Relaxed crystal structures

NaMn2Si2 (I4/mmm), relaxed in r2SCAN:
{"group": "I4/mmm", "cell": {"a": 4.062, "c": 10.538}, "sites": [["Na", "2a", 0, 0, 0], ["Mn", "4d", 0, 0.5, 0.25], ["Si", "4e", 0, 0, 0.3873]]}

SrMn2Si2 (I4/mmm), relaxed in PBE:
{"group": "I4/mmm", "cell": {"a": 4.013, "c": 11.056}, "sites": [["Sr", "2a", 0, 0, 0], ["Mn", "4d", 0, 0.5, 0.25], ["Si", "4e", 0, 0, 0.3645]]}

Sc2MnSi2 (C2/m), relaxed in r2SCAN:
{"group": "C2/m", "cell": {"a": 10.209, "b": 4.002, "c": 9.495, "beta": 117.76}, "sites": [["Sc", "4i", -0.0066, 0, 0.3223], ["Sc", "4i", 0.1845, 0, 0.1073], ["Mn", "4i", 0.2759, 0, 0.6326], ["Si", "4i", 0.3661, 0, 0.4344], ["Si", "4i", 0.4833, 0, 0.1168]]}
